Relaxed structures from a DFT study of the reaction O-H* + O-AlEt2* → (O)2AlEt* + C2H6 (later ligand exchange; following O-H* + AlEt3 → O-AlEt2* + C2H6; the grafted Al is bonded to one O and one OH of the surface) on hydroxylated α-Al2O3(0001), with 15.3 bridging OH per nm²

They can include metastable forms and reference structures, such as a clean host or a free molecule. Learned potentials proposed many of the starting structures, and made any amorphous part.

A slab (Al50C4H30O84), relaxed in r2SCAN+rVV10 with the first 35 atoms held:
168
Lattice="12.5758 0 0 -6.2879 10.891 0 0 0 22.5" pbc="T T F"
Al 0.001 0 6
Al 8.085 1.556 6
Al 3.594 3.112 6
Al -0.897 4.668 6
Al 7.187 6.224 6
Al 2.696 7.78 6
Al -1.796 9.335 6
O 11.002 0.59 6.137
O 1.299 1.069 6.137
O 3.871 1.453 6.137
O 6.511 2.146 6.137
O 9.383 2.625 6.137
O -0.621 3.009 6.137
O 2.019 3.702 6.137
O 4.892 4.181 6.137
O 7.464 4.565 6.137
O -2.472 5.258 6.137
O 0.401 5.737 6.137
O 2.972 6.121 6.137
O 5.612 6.814 6.137
O -4.091 7.293 6.137
O -1.519 7.677 6.137
O 1.121 8.369 6.137
O 3.994 8.848 6.137
O 6.565 9.233 6.137
O -3.37 9.925 6.137
O -0.498 10.404 6.137
O 2.074 10.789 6.137
Al 5.391 1.038 7.002
Al 0.899 2.594 7.002
Al 8.984 4.149 7.002
Al 4.492 5.705 7.002
Al 0.001 7.261 7.002
Al -4.491 8.817 7.002
Al 3.594 10.373 7.002
Al 2.695 0.519 7.283
Al 10.78 2.073 7.28
Al 6.29 3.63 7.28
Al 1.798 5.189 7.281
Al -2.695 6.743 7.278
Al 5.39 8.299 7.282
Al 0.9 9.854 7.28
O 4.275 0.067 8.283
O 6.788 0.558 8.277
O 9.598 0.932 8.277
O -0.213 1.622 8.278
O 2.298 2.122 8.289
O 5.108 2.491 8.285
O 7.868 3.175 8.281
O 10.379 3.669 8.272
O 0.62 4.046 8.284
O 3.379 4.728 8.284
O 5.889 5.221 8.281
O 8.697 5.599 8.277
O -1.119 6.29 8.272
O 1.4 6.784 8.277
O 4.207 7.152 8.278
O 6.972 7.845 8.277
O -3.092 8.34 8.276
O -0.285 8.713 8.279
O 2.476 9.399 8.278
O 4.994 9.894 8.275
O -4.773 10.271 8.278
Al -0.906 4.666 9.138
Al 7.188 6.223 9.149
Al 0.002 0 9.152
Al 8.088 1.549 9.152
Al 3.601 3.111 9.155
Al 2.698 7.782 9.162
Al -1.799 9.334 9.153
Al 5.391 1.031 9.613
Al 0.899 2.597 9.617
Al 8.976 4.145 9.611
Al 4.495 5.707 9.61
Al -0.009 7.274 9.6
Al -4.492 8.816 9.611
Al 3.592 10.367 9.613
O -0.631 3.23 10.446
O 0.191 5.641 10.439
O 8.361 0.115 10.462
O 11.19 0.477 10.462
O 1.119 0.97 10.471
O 3.866 1.677 10.465
O 6.697 2.028 10.465
O 9.195 2.515 10.465
O 2.217 3.613 10.504
O 4.697 4.082 10.499
O 7.459 4.784 10.466
O -2.294 5.14 10.461
O 2.97 6.321 10.458
O 5.807 6.701 10.453
O 8.303 7.185 10.462
O -1.525 7.898 10.459
O 1.305 8.237 10.474
O 3.801 8.735 10.454
O 6.568 9.461 10.458
O -3.184 9.81 10.467
O -0.68 10.293 10.468
Al 1.738 5.231 11.327
Al 2.699 0.505 11.393
Al 10.78 2.067 11.385
Al 6.303 3.618 11.385
Al -2.691 6.735 11.388
Al 5.391 8.307 11.374
Al 0.911 9.838 11.388
Al 12.558 0.022 11.727
Al 8.065 1.565 11.726
Al 3.578 3.104 11.733
Al -0.927 4.673 11.706
Al 7.165 6.25 11.717
Al -1.808 9.344 11.725
Al 2.663 7.756 11.761
O 0.64 4.195 12.508
O 4.259 7.338 12.507
O 6.942 0.43 12.611
H 4.834 0.583 12.648
O 9.608 1.096 12.563
O -0.421 1.547 12.622
O 2.457 1.993 12.62
H 0.324 2.172 12.639
O 5.132 2.631 12.555
O 7.662 3.094 12.626
O -2.044 3.551 12.604
O 6.025 5.113 12.609
O 8.701 5.762 12.565
O -1.312 6.192 12.616
O 6.769 7.769 12.617
O -2.938 8.215 12.606
H 7.524 8.381 12.65
O -0.264 8.853 12.561
O 2.273 9.304 12.624
O 5.135 9.79 12.596
H 3.043 9.898 12.644
O -4.764 10.434 12.568
O -2.212 10.866 12.626
H 8.419 3.704 12.651
H 4.203 5.088 12.702
O 1.691 6.555 12.686
H -0.561 6.809 12.658
O 3.34 4.616 12.826
H 7.331 0.142 13.44
H -1.669 3.275 13.444
H 0.68 4.448 13.444
H 6.401 4.84 13.45
H 4.458 7.432 13.439
H -2.568 7.946 13.449
H 5.47 9.492 13.445
H 9.789 1.317 13.476
H 2.83 1.709 13.458
H 5.32 2.814 13.475
H 8.875 6.008 13.473
H -0.078 9.072 13.474
H -4.603 10.669 13.481
Al 2.447 5.722 14.063
H 1.39 2.654 14.905
H 4.809 6.565 14.982
H 3.333 8.679 14.988
H 0.099 4.787 15.099
C 1.178 4.784 15.312
C 3.761 6.549 15.316
C 1.612 3.363 15.706
C 3.354 7.951 15.805
H 2.691 3.308 15.894
H 1.257 5.433 16.196
H 3.778 5.875 16.185
H 2.343 7.942 16.226
H 1.116 2.997 16.611
H 4.017 8.342 16.584

A slab (Al50C4H30O84), relaxed in r2SCAN+rVV10 with the first 35 atoms held:
168
Lattice="12.5758 0 0 -6.2879 10.891 0 0 0 22.5" pbc="T T F"
Al 0.001 0 6
Al 8.085 1.556 6
Al 3.594 3.112 6
Al -0.897 4.668 6
Al 7.187 6.224 6
Al 2.696 7.78 6
Al -1.796 9.335 6
O 11.002 0.59 6.137
O 1.299 1.069 6.137
O 3.871 1.453 6.137
O 6.511 2.146 6.137
O 9.383 2.625 6.137
O -0.621 3.009 6.137
O 2.019 3.702 6.137
O 4.892 4.181 6.137
O 7.464 4.565 6.137
O -2.472 5.258 6.137
O 0.401 5.737 6.137
O 2.972 6.121 6.137
O 5.612 6.814 6.137
O -4.091 7.293 6.137
O -1.519 7.677 6.137
O 1.121 8.369 6.137
O 3.994 8.848 6.137
O 6.565 9.233 6.137
O -3.37 9.925 6.137
O -0.498 10.404 6.137
O 2.074 10.789 6.137
Al 5.391 1.038 7.002
Al 0.899 2.594 7.002
Al 8.984 4.149 7.002
Al 4.492 5.705 7.002
Al 0.001 7.261 7.002
Al -4.491 8.817 7.002
Al 3.594 10.373 7.002
Al 2.695 0.519 7.283
Al 10.78 2.073 7.28
Al 6.29 3.63 7.281
Al 1.798 5.188 7.28
Al -2.696 6.743 7.277
Al 5.39 8.299 7.282
Al 0.9 9.854 7.28
O 4.275 0.068 8.284
O 6.788 0.557 8.277
O 9.599 0.931 8.278
O -0.213 1.621 8.278
O 2.298 2.122 8.29
O 5.108 2.491 8.286
O 7.868 3.174 8.281
O 10.378 3.669 8.271
O 0.62 4.046 8.284
O 3.381 4.728 8.284
O 5.89 5.221 8.281
O 8.697 5.599 8.276
O -1.12 6.29 8.27
O 1.4 6.784 8.277
O 4.208 7.152 8.279
O 6.971 7.845 8.278
O -3.093 8.34 8.276
O -0.286 8.713 8.279
O 2.476 9.399 8.279
O 4.994 9.893 8.276
O -4.773 10.271 8.279
Al -0.908 4.666 9.137
Al 7.19 6.223 9.148
Al 0.001 0 9.152
Al 8.089 1.548 9.152
Al 3.602 3.111 9.159
Al 2.698 7.781 9.161
Al -1.8 9.336 9.154
Al 5.39 1.032 9.615
Al 0.899 2.598 9.617
Al 8.976 4.143 9.61
Al 4.496 5.705 9.609
Al -0.013 7.276 9.598
Al -4.492 8.818 9.612
Al 3.593 10.365 9.614
O -0.635 3.228 10.441
O 0.184 5.64 10.431
O 8.362 0.112 10.463
O 11.19 0.474 10.463
O 1.119 0.972 10.472
O 3.867 1.68 10.469
O 6.7 2.026 10.464
O 9.197 2.513 10.464
O 2.224 3.616 10.502
O 4.701 4.083 10.501
O 7.462 4.784 10.463
O -2.297 5.14 10.461
O 2.972 6.319 10.458
O 5.805 6.7 10.456
O 8.303 7.185 10.461
O -1.527 7.9 10.457
O 1.304 8.236 10.473
O 3.801 8.734 10.457
O 6.567 9.46 10.46
O -3.185 9.813 10.469
O -0.68 10.294 10.469
Al 1.729 5.231 11.311
Al 2.7 0.513 11.396
Al 10.781 2.066 11.385
Al 6.308 3.616 11.382
Al -2.691 6.737 11.386
Al 5.389 8.302 11.377
Al 0.912 9.835 11.39
Al 12.557 0.019 11.726
Al 8.068 1.561 11.726
Al 3.585 3.117 11.744
Al -0.931 4.672 11.707
Al 7.168 6.248 11.716
Al -1.81 9.347 11.727
Al 2.658 7.747 11.761
O 0.641 4.186 12.478
O 4.255 7.328 12.523
O 6.947 0.426 12.612
H 4.831 0.59 12.648
O 9.611 1.093 12.563
O -0.421 1.544 12.62
O 2.457 2.008 12.63
H 0.328 2.164 12.63
O 5.141 2.627 12.553
O 7.667 3.091 12.624
O -2.044 3.55 12.606
O 6.035 5.106 12.602
O 8.704 5.763 12.566
O -1.312 6.196 12.608
H -0.555 6.806 12.65
O 6.772 7.768 12.616
O -2.937 8.216 12.609
H 7.529 8.377 12.647
O -0.266 8.853 12.562
O 2.271 9.292 12.63
O 5.139 9.783 12.603
O -4.763 10.44 12.569
O -2.214 10.871 12.627
H 8.424 3.7 12.653
H 4.233 5.107 12.707
O 1.671 6.539 12.668
H 3.041 9.886 12.654
O 3.375 4.632 12.852
H 7.337 0.138 13.441
H -1.672 3.28 13.449
H 0.765 4.315 13.431
H 6.402 4.835 13.448
H 4.392 7.539 13.447
H -2.558 7.938 13.446
H 5.5 9.487 13.442
H 9.792 1.317 13.475
H 2.827 1.719 13.468
H 5.342 2.809 13.47
H 8.869 6.012 13.475
H -0.078 9.066 13.475
H -4.601 10.669 13.483
Al 2.433 5.73 14.057
H 5.609 6.471 14.821
H 0.977 3.587 15.004
H -0.673 5.534 15.029
H 3.537 7.887 15.101
C 1.292 4.605 15.278
C 3.506 6.814 15.345
C 4.927 6.315 15.662
C 0.078 5.385 15.811
H 4.933 5.242 15.885
H 1.991 4.432 16.109
H 0.368 6.384 16.154
H 2.92 6.78 16.273
H 5.371 6.818 16.528
H -0.414 4.892 16.656

A slab (Al50C4H30O84), relaxed in r2SCAN+rVV10 with the first 35 atoms held:
168
Lattice="12.5758 0 0 -6.2879 10.891 0 0 0 22.5" pbc="T T F"
Al 0.001 0 6
Al 8.085 1.556 6
Al 3.594 3.112 6
Al -0.897 4.668 6
Al 7.187 6.224 6
Al 2.696 7.78 6
Al -1.796 9.335 6
O 11.002 0.59 6.137
O 1.299 1.069 6.137
O 3.871 1.453 6.137
O 6.511 2.146 6.137
O 9.383 2.625 6.137
O -0.621 3.009 6.137
O 2.019 3.702 6.137
O 4.892 4.181 6.137
O 7.464 4.565 6.137
O -2.472 5.258 6.137
O 0.401 5.737 6.137
O 2.972 6.121 6.137
O 5.612 6.814 6.137
O -4.091 7.293 6.137
O -1.519 7.677 6.137
O 1.121 8.369 6.137
O 3.994 8.848 6.137
O 6.565 9.233 6.137
O -3.37 9.925 6.137
O -0.498 10.404 6.137
O 2.074 10.789 6.137
Al 5.391 1.038 7.002
Al 0.899 2.594 7.002
Al 8.984 4.149 7.002
Al 4.492 5.705 7.002
Al 0.001 7.261 7.002
Al -4.491 8.817 7.002
Al 3.594 10.373 7.002
Al 2.695 0.519 7.283
Al 10.78 2.073 7.28
Al 6.29 3.63 7.281
Al 1.798 5.189 7.281
Al -2.696 6.743 7.277
Al 5.39 8.299 7.282
Al 0.9 9.854 7.28
O 4.275 0.068 8.283
O 6.788 0.558 8.277
O 9.598 0.931 8.277
O -0.212 1.622 8.278
O 2.298 2.122 8.289
O 5.108 2.491 8.286
O 7.868 3.174 8.281
O 10.378 3.669 8.271
O 0.62 4.046 8.284
O 3.38 4.728 8.284
O 5.89 5.221 8.281
O 8.697 5.599 8.276
O -1.12 6.29 8.271
O 1.4 6.784 8.277
O 4.207 7.152 8.279
O 6.971 7.845 8.277
O -3.093 8.34 8.276
O -0.285 8.713 8.279
O 2.476 9.399 8.279
O 4.993 9.894 8.275
O -4.773 10.271 8.279
Al -0.908 4.666 9.138
Al 7.189 6.223 9.148
Al 0.001 0 9.151
Al 8.089 1.549 9.152
Al 3.601 3.112 9.157
Al 2.698 7.781 9.163
Al -1.8 9.335 9.153
Al 5.391 1.032 9.614
Al 0.899 2.598 9.617
Al 8.976 4.144 9.611
Al 4.495 5.706 9.61
Al -0.011 7.274 9.599
Al -4.492 8.817 9.611
Al 3.593 10.365 9.613
O -0.634 3.229 10.442
O 0.188 5.642 10.436
O 8.361 0.114 10.461
O 11.19 0.476 10.462
O 1.119 0.971 10.472
O 3.866 1.678 10.468
O 6.699 2.027 10.465
O 9.196 2.514 10.465
O 2.222 3.614 10.501
O 4.7 4.083 10.501
O 7.461 4.784 10.466
O -2.296 5.141 10.461
O 2.97 6.319 10.46
O 5.807 6.7 10.453
O 8.303 7.185 10.462
O -1.526 7.899 10.458
O 1.305 8.234 10.475
O 3.801 8.734 10.455
O 6.567 9.461 10.458
O -3.184 9.811 10.468
O -0.68 10.293 10.469
Al 1.735 5.231 11.32
Al 2.699 0.508 11.395
Al 10.78 2.067 11.385
Al 6.306 3.617 11.383
Al -2.692 6.737 11.387
Al 5.39 8.306 11.374
Al 0.912 9.836 11.387
Al 12.557 0.021 11.727
Al 8.066 1.563 11.726
Al 3.581 3.107 11.738
Al -0.928 4.674 11.707
Al 7.166 6.25 11.716
Al -1.808 9.346 11.726
Al 2.662 7.749 11.765
O 0.643 4.191 12.484
O 4.262 7.333 12.509
O 6.945 0.428 12.612
H 4.832 0.587 12.648
O 9.609 1.095 12.562
O -0.421 1.546 12.621
O 2.454 2.001 12.627
H 0.328 2.166 12.634
O 5.138 2.627 12.553
O 7.665 3.093 12.625
O -2.044 3.552 12.604
O 6.031 5.111 12.611
O 8.702 5.764 12.567
O -1.311 6.196 12.611
H -0.558 6.81 12.649
O 6.77 7.769 12.617
O -2.936 8.215 12.61
H 7.524 8.38 12.648
O -0.264 8.852 12.562
O 2.272 9.301 12.62
O 5.135 9.788 12.596
H 3.042 9.895 12.639
O -4.764 10.435 12.566
O -2.213 10.869 12.627
H 8.423 3.702 12.651
H 4.221 5.09 12.707
O 1.691 6.543 12.689
O 3.361 4.616 12.84
H 7.335 0.138 13.44
H -1.675 3.281 13.449
H 0.741 4.346 13.437
H 6.416 4.833 13.447
H 4.459 7.448 13.438
H -2.556 7.938 13.447
H 5.471 9.492 13.445
H 9.793 1.311 13.475
H 2.823 1.712 13.465
H 5.33 2.814 13.471
H 8.867 6.018 13.475
H -0.076 9.066 13.475
H -4.598 10.655 13.482
Al 2.447 5.707 14.069
H 3.476 8.752 14.8
H 0.701 3.767 15.035
H 4.756 6.503 15.019
H -0.568 5.967 15.112
C 1.205 4.707 15.303
C 3.706 6.624 15.327
C 3.45 8.102 15.678
C 0.161 5.683 15.876
H 1.882 4.398 16.111
H 2.456 8.236 16.113
H 0.631 6.607 16.228
H 3.647 6.044 16.258
H 4.17 8.493 16.405
H -0.391 5.269 16.726

A slab (Al50C4H30O84), relaxed in r2SCAN+rVV10 with the first 35 atoms held:
168
Lattice="12.5758 0 0 -6.2879 10.891 0 0 0 22.5" pbc="T T F"
Al 0.001 0 6
Al 8.085 1.556 6
Al 3.594 3.112 6
Al -0.897 4.668 6
Al 7.187 6.224 6
Al 2.696 7.78 6
Al -1.796 9.335 6
O 11.002 0.59 6.137
O 1.299 1.069 6.137
O 3.871 1.453 6.137
O 6.511 2.146 6.137
O 9.383 2.625 6.137
O -0.621 3.009 6.137
O 2.019 3.702 6.137
O 4.892 4.181 6.137
O 7.464 4.565 6.137
O -2.472 5.258 6.137
O 0.401 5.737 6.137
O 2.972 6.121 6.137
O 5.612 6.814 6.137
O -4.091 7.293 6.137
O -1.519 7.677 6.137
O 1.121 8.369 6.137
O 3.994 8.848 6.137
O 6.565 9.233 6.137
O -3.37 9.925 6.137
O -0.498 10.404 6.137
O 2.074 10.788 6.137
Al 5.39 1.038 7.002
Al 0.899 2.594 7.002
Al 8.984 4.149 7.002
Al 4.492 5.705 7.002
Al 0.001 7.261 7.002
Al -4.49 8.817 7.002
Al 3.594 10.373 7.002
Al 2.695 0.519 7.283
Al 10.78 2.073 7.281
Al 6.29 3.63 7.28
Al 1.798 5.189 7.281
Al -2.695 6.743 7.279
Al 5.39 8.299 7.282
Al 0.9 9.854 7.28
O 4.275 0.068 8.283
O 6.788 0.558 8.277
O 9.599 0.932 8.277
O -0.212 1.622 8.279
O 2.298 2.122 8.289
O 5.108 2.491 8.285
O 7.868 3.175 8.281
O 10.379 3.669 8.273
O 0.62 4.046 8.284
O 3.379 4.728 8.284
O 5.889 5.221 8.281
O 8.697 5.598 8.278
O -1.119 6.29 8.272
O 1.4 6.784 8.277
O 4.208 7.152 8.278
O 6.972 7.845 8.278
O -3.092 8.34 8.277
O -0.285 8.713 8.279
O 2.476 9.4 8.278
O 4.994 9.894 8.276
O -4.773 10.271 8.279
Al -0.906 4.666 9.138
Al 7.188 6.223 9.149
Al 0.002 0 9.152
Al 8.088 1.55 9.151
Al 3.601 3.112 9.155
Al 2.698 7.781 9.162
Al -1.798 9.335 9.154
Al 5.391 1.032 9.614
Al 0.899 2.597 9.617
Al 8.976 4.145 9.611
Al 4.495 5.707 9.61
Al -0.009 7.274 9.601
Al -4.491 8.816 9.612
Al 3.592 10.367 9.613
O -0.631 3.23 10.446
O 0.191 5.641 10.439
O 8.361 0.116 10.462
O 11.19 0.477 10.463
O 1.119 0.97 10.471
O 3.866 1.677 10.465
O 6.698 2.028 10.465
O 9.196 2.515 10.465
O 2.217 3.612 10.504
O 4.697 4.083 10.5
O 7.46 4.784 10.466
O -2.294 5.141 10.463
O 2.97 6.321 10.457
O 5.808 6.701 10.453
O 8.304 7.185 10.463
O -1.524 7.898 10.459
O 1.306 8.238 10.473
O 3.801 8.736 10.454
O 6.568 9.461 10.459
O -3.184 9.81 10.469
O -0.68 10.293 10.468
Al 1.74 5.231 11.328
Al 2.699 0.506 11.393
Al 10.78 2.066 11.386
Al 6.303 3.619 11.384
Al -2.691 6.735 11.389
Al 5.391 8.307 11.375
Al 0.911 9.838 11.389
Al 12.558 0.022 11.728
Al 8.066 1.566 11.726
Al 3.577 3.104 11.735
Al -0.927 4.672 11.705
Al 7.165 6.25 11.717
Al -1.808 9.344 11.727
Al 2.664 7.758 11.76
O 0.64 4.195 12.507
O 4.259 7.338 12.507
O 6.943 0.431 12.611
H 4.835 0.583 12.647
O 9.607 1.097 12.564
O -0.42 1.546 12.622
O 2.457 1.993 12.622
H 0.325 2.17 12.641
O 5.133 2.631 12.553
O 7.662 3.094 12.625
O -2.042 3.55 12.605
O 6.024 5.113 12.608
O 8.7 5.762 12.567
O -1.31 6.192 12.616
O 6.77 7.769 12.618
O -2.934 8.213 12.61
O -0.263 8.854 12.562
O 2.273 9.305 12.623
O 5.136 9.789 12.595
H 3.042 9.9 12.644
O -4.764 10.434 12.568
O -2.211 10.866 12.627
H 8.418 3.705 12.653
H 4.196 5.089 12.704
O 1.69 6.558 12.682
H -0.557 6.807 12.656
H 7.523 8.381 12.652
O 3.333 4.617 12.827
H 7.332 0.142 13.44
H -1.663 3.273 13.443
H 0.676 4.453 13.442
H 6.401 4.839 13.449
H 4.458 7.43 13.439
H -2.551 7.933 13.445
H 5.468 9.493 13.446
H 9.786 1.325 13.476
H 2.833 1.706 13.458
H 5.33 2.805 13.473
H 8.864 6.017 13.475
H -0.077 9.071 13.475
H -4.603 10.669 13.482
Al 2.439 5.728 14.064
H 1.348 2.683 14.928
H 4.811 6.539 14.98
H 3.367 8.676 14.986
H 0.068 4.839 15.072
C 1.143 4.82 15.306
C 3.764 6.54 15.315
C 1.548 3.399 15.73
C 3.378 7.948 15.804
H 2.619 3.338 15.956
H 1.216 5.481 16.182
H 3.771 5.867 16.185
H 2.367 7.955 16.225
H 1.017 3.047 16.619
H 4.047 8.33 16.582

A slab (Al50C2H24O84), relaxed in r2SCAN+rVV10 with the first 35 atoms held:
160
Lattice="12.5758 0 0 -6.2879 10.891 0 0 0 25" pbc="T T F"
Al 0.001 0 6
Al 8.085 1.556 6
Al 3.594 3.112 6
Al -0.897 4.668 6
Al 7.187 6.224 6
Al 2.696 7.78 6
Al -1.796 9.335 6
O 11.002 0.59 6.137
O 1.299 1.069 6.137
O 3.871 1.453 6.137
O 6.511 2.146 6.137
O 9.383 2.625 6.137
O -0.621 3.009 6.137
O 2.019 3.702 6.137
O 4.892 4.181 6.137
O 7.464 4.565 6.137
O -2.472 5.258 6.137
O 0.401 5.737 6.137
O 2.972 6.121 6.137
O 5.612 6.814 6.137
O -4.091 7.293 6.137
O -1.519 7.677 6.137
O 1.121 8.369 6.137
O 3.994 8.848 6.137
O 6.565 9.233 6.137
O -3.37 9.925 6.137
O -0.498 10.404 6.137
O 2.074 10.788 6.137
Al 5.39 1.038 7.002
Al 0.899 2.594 7.002
Al 8.984 4.149 7.002
Al 4.492 5.705 7.002
Al 0.001 7.261 7.002
Al -4.49 8.817 7.002
Al 3.594 10.373 7.002
Al 2.694 0.518 7.282
Al 10.779 2.073 7.281
Al 6.292 3.63 7.281
Al 1.796 5.188 7.277
Al -2.695 6.743 7.278
Al 5.39 8.298 7.283
Al 0.901 9.855 7.28
O 4.275 0.07 8.283
O 6.79 0.558 8.279
O 9.6 0.931 8.279
O -0.214 1.619 8.281
O 2.298 2.118 8.283
O 5.11 2.492 8.285
O 7.869 3.174 8.282
O 10.379 3.666 8.275
O 0.615 4.045 8.283
O 3.381 4.727 8.281
O 5.892 5.222 8.284
O 8.699 5.598 8.279
O -1.124 6.293 8.265
O 1.402 6.786 8.275
O 4.211 7.154 8.278
O 6.971 7.843 8.281
O -3.094 8.341 8.276
O -0.287 8.717 8.277
O 2.48 9.4 8.281
O 4.993 9.892 8.28
O -4.775 10.269 8.279
Al -0.918 4.669 9.15
Al 8.091 1.55 9.153
Al 3.601 3.106 9.151
Al 7.195 6.222 9.155
Al 2.702 7.785 9.162
Al -1.804 9.34 9.153
Al -6.286 10.886 9.154
Al 5.395 1.034 9.616
Al 0.892 2.588 9.61
Al 8.981 4.144 9.619
Al 4.508 5.704 9.606
Al -0.018 7.291 9.588
Al -4.494 8.814 9.614
Al 3.596 10.364 9.62
O 0.166 5.65 10.399
O 2.982 6.32 10.442
O 8.365 0.113 10.465
O 11.191 0.476 10.47
O 1.12 0.966 10.468
O 3.87 1.681 10.465
O 6.701 2.03 10.469
O 9.201 2.514 10.47
O -0.617 3.23 10.461
O 2.221 3.605 10.476
O 4.696 4.087 10.505
O 7.461 4.783 10.468
O -2.289 5.129 10.473
O 5.803 6.699 10.469
O 8.303 7.182 10.465
O -1.528 7.903 10.455
O 1.308 8.242 10.464
O 3.805 8.73 10.473
O 6.566 9.456 10.465
O -3.186 9.813 10.467
O -0.68 10.295 10.468
Al 1.709 5.229 11.188
Al 2.7 0.511 11.389
Al 10.788 2.075 11.395
Al 6.303 3.622 11.395
Al -2.684 6.723 11.384
Al 5.39 8.296 11.392
Al 0.913 9.835 11.388
Al 12.559 0.022 11.728
Al 8.071 1.564 11.726
Al 3.584 3.119 11.735
Al 7.168 6.243 11.727
Al -1.813 9.345 11.724
Al -0.87 4.666 11.76
Al 2.658 7.741 11.774
O 6.948 0.428 12.61
H 4.835 0.586 12.646
O 9.614 1.098 12.57
O -0.41 1.546 12.627
O 2.459 1.998 12.619
O 5.134 2.632 12.559
O 7.671 3.089 12.631
O -2.015 3.551 12.63
O 0.688 4.278 12.573
O 6.046 5.104 12.624
O 8.71 5.758 12.569
O -1.305 6.214 12.607
O 1.634 6.556 12.602
H -0.563 6.844 12.624
O 4.243 7.305 12.565
O 6.773 7.766 12.627
O -2.939 8.214 12.607
H 7.53 8.376 12.647
O -0.267 8.856 12.558
O 2.272 9.293 12.635
O 5.144 9.778 12.612
O -4.762 10.435 12.568
O -2.212 10.87 12.625
H 0.33 2.178 12.663
H 8.426 3.702 12.657
H 3.038 9.89 12.656
H 4.003 5.213 12.825
O 3.26 4.573 12.869
H 7.34 0.142 13.439
H 2.855 1.695 13.441
H 6.455 4.818 13.445
H -2.552 7.931 13.439
H 5.529 9.492 13.443
H 9.782 1.348 13.478
H 5.321 2.847 13.472
H -1.608 3.265 13.453
H 8.88 6.012 13.475
H 4.387 7.553 13.477
H -0.079 9.071 13.472
H -4.597 10.68 13.478
Al 1.695 5.183 13.681
C 1.526 5.237 15.623
H -0.652 5.468 15.634
H 0.217 6.986 15.702
H 1.536 4.22 16.033
H 2.391 5.737 16.074
C 0.233 5.951 16.054
H 0.109 5.978 17.141

A slab (Al50C2H24O84), relaxed in r2SCAN+rVV10 with the first 35 atoms held:
160
Lattice="12.5758 0 0 -6.2879 10.891 0 0 0 25" pbc="T T F"
Al 0.001 0 6
Al 8.085 1.556 6
Al 3.594 3.112 6
Al -0.897 4.668 6
Al 7.187 6.224 6
Al 2.696 7.78 6
Al -1.796 9.335 6
O 11.002 0.59 6.137
O 1.299 1.069 6.137
O 3.871 1.453 6.137
O 6.511 2.146 6.137
O 9.383 2.625 6.137
O -0.621 3.009 6.137
O 2.019 3.702 6.137
O 4.892 4.181 6.137
O 7.464 4.565 6.137
O -2.472 5.258 6.137
O 0.401 5.737 6.137
O 2.972 6.121 6.137
O 5.612 6.814 6.137
O -4.091 7.293 6.137
O -1.519 7.677 6.137
O 1.121 8.369 6.137
O 3.994 8.848 6.137
O 6.565 9.233 6.137
O -3.37 9.925 6.137
O -0.498 10.404 6.137
O 2.074 10.788 6.137
Al 5.39 1.038 7.002
Al 0.899 2.594 7.002
Al 8.984 4.149 7.002
Al 4.492 5.705 7.002
Al 0.001 7.261 7.002
Al -4.49 8.817 7.002
Al 3.594 10.373 7.002
Al 2.694 0.518 7.282
Al 10.779 2.074 7.281
Al 6.292 3.63 7.282
Al 1.796 5.188 7.277
Al -2.695 6.743 7.277
Al 5.39 8.298 7.283
Al 0.901 9.855 7.28
O 4.275 0.07 8.283
O 6.79 0.559 8.279
O 9.6 0.931 8.28
O -0.214 1.619 8.28
O 2.298 2.117 8.283
O 5.111 2.492 8.285
O 7.869 3.174 8.283
O 10.378 3.667 8.274
O 0.615 4.045 8.283
O 3.382 4.727 8.282
O 5.892 5.222 8.285
O 8.699 5.598 8.278
O -1.125 6.293 8.264
O 1.402 6.786 8.275
O 4.211 7.154 8.279
O 6.971 7.843 8.281
O -3.094 8.341 8.276
O -0.287 8.717 8.277
O 2.479 9.4 8.281
O 4.993 9.892 8.28
O -4.775 10.269 8.279
Al -0.919 4.669 9.148
Al 8.092 1.55 9.154
Al 3.601 3.106 9.15
Al 7.195 6.222 9.155
Al 2.701 7.785 9.163
Al -1.804 9.34 9.152
Al -6.286 10.886 9.154
Al 5.395 1.034 9.616
Al 0.891 2.587 9.61
Al 8.98 4.144 9.619
Al 4.508 5.703 9.607
Al -0.018 7.292 9.587
Al -4.494 8.814 9.615
Al 3.597 10.364 9.62
O 0.166 5.651 10.397
O 2.981 6.32 10.445
O 8.365 0.113 10.466
O 11.191 0.476 10.471
O 1.12 0.966 10.468
O 3.87 1.68 10.465
O 6.7 2.03 10.471
O 9.201 2.515 10.471
O -0.619 3.23 10.459
O 2.222 3.604 10.472
O 4.696 4.087 10.506
O 7.461 4.783 10.468
O -2.289 5.13 10.472
O 5.803 6.698 10.469
O 8.303 7.182 10.465
O -1.528 7.903 10.455
O 1.308 8.24 10.466
O 3.804 8.729 10.473
O 6.566 9.456 10.465
O -3.186 9.813 10.467
O -0.68 10.295 10.468
Al 1.709 5.226 11.187
Al 2.7 0.511 11.389
Al 10.788 2.076 11.398
Al 6.303 3.623 11.397
Al -2.684 6.724 11.384
Al 5.389 8.295 11.391
Al 0.913 9.835 11.388
Al 12.558 0.022 11.728
Al 8.071 1.563 11.728
Al 3.584 3.119 11.734
Al 7.169 6.243 11.728
Al -1.812 9.345 11.724
Al -0.872 4.666 11.755
Al 2.656 7.739 11.777
O 6.949 0.426 12.612
H 4.834 0.587 12.647
O 9.614 1.099 12.572
O -0.409 1.547 12.627
O 2.459 1.999 12.62
O 5.132 2.634 12.563
O 7.672 3.089 12.632
O -2.013 3.553 12.631
O 0.691 4.275 12.557
O 6.047 5.104 12.626
O 8.711 5.759 12.569
O -1.303 6.214 12.608
O 1.634 6.556 12.611
H -0.561 6.843 12.62
O 4.243 7.304 12.565
O 6.773 7.766 12.627
O -2.939 8.214 12.606
H 7.53 8.376 12.646
O -0.267 8.856 12.558
O 2.272 9.292 12.635
O 5.144 9.778 12.612
O -4.762 10.435 12.568
O -2.213 10.87 12.625
H 0.33 2.18 12.662
H 8.427 3.702 12.657
H 3.039 9.889 12.657
H 3.995 5.22 12.818
O 3.257 4.576 12.864
H 7.34 0.138 13.44
H 2.856 1.697 13.441
H 6.457 4.818 13.446
H -2.555 7.933 13.439
H 5.531 9.491 13.442
H 9.782 1.351 13.479
H 5.31 2.858 13.475
H -1.611 3.281 13.461
H 8.886 6.007 13.476
H 4.39 7.553 13.477
H -0.078 9.072 13.471
H -4.596 10.679 13.478
Al 1.685 5.173 13.679
H 0.104 3.317 15.519
H -0.746 4.853 15.471
C 1.428 5.058 15.611
C 0.104 4.334 15.923
H 2.258 4.531 16.095
H 1.416 6.056 16.063
H -0.094 4.258 16.996
